Relaxed crystal structures

Ba4Pd3 (I-43d), relaxed in r2SCAN:
{"group": "I-43d", "cell": {"a": 9.816}, "sites": [["Ba", "16c", 0.0613, 0.0613, 0.0613], ["Pd", "12a", 0.375, 0, 0.25]]}

La4Sb3 (I-43d), relaxed in r2SCAN:
{"group": "I-43d", "cell": {"a": 9.724}, "sites": [["La", "16c", 0.0704, 0.0704, 0.0704], ["Sb", "12a", 0.375, 0, 0.25]]}

Sr4Bi3 (I-43d), relaxed in r2SCAN:
{"group": "I-43d", "cell": {"a": 10.169}, "sites": [["Sr", "16c", 0.0726, 0.0726, 0.0726], ["Bi", "12a", 0.375, 0, 0.25]]}

Ce3Te4 (I-43d), relaxed in r2SCAN:
{"group": "I-43d", "cell": {"a": 9.685}, "sites": [["Ce", "12a", 0.375, 0, 0.25], ["Te", "16c", 0.0739, 0.0739, 0.0739]]}

Nd3Te4 (I-43d), relaxed in r2SCAN:
{"group": "I-43d", "cell": {"a": 9.558}, "sites": [["Nd", "12a", 0.375, 0, 0.25], ["Te", "16c", 0.0736, 0.0736, 0.0736]]}

La4Rh3 (I-43d), relaxed in r2SCAN:
{"group": "I-43d", "cell": {"a": 8.989}, "sites": [["La", "16c", 0.0535, 0.0535, 0.0535], ["Rh", "12a", 0.375, 0, 0.25]]}

La4As3 (I-43d), relaxed in r2SCAN:
{"group": "I-43d", "cell": {"a": 9.225}, "sites": [["La", "16c", 0.0672, 0.0672, 0.0672], ["As", "12a", 0.375, 0, 0.25]]}

Nd4Bi3 (I-43d), relaxed in r2SCAN:
{"group": "I-43d", "cell": {"a": 9.694}, "sites": [["Nd", "16c", 0.0708, 0.0708, 0.0708], ["Bi", "12a", 0.375, 0, 0.25]]}

Dy4Sb3 (I-43d), relaxed in r2SCAN:
{"group": "I-43d", "cell": {"a": 9.158}, "sites": [["Dy", "16c", 0.0718, 0.0718, 0.0718], ["Sb", "12a", 0.375, 0, 0.25]]}

Ba4Te3 (I-43d), relaxed in r2SCAN:
{"group": "I-43d", "cell": {"a": 10.424}, "sites": [["Ba", "16c", 0.0715, 0.0715, 0.0715], ["Te", "12a", 0.375, 0, 0.25]]}
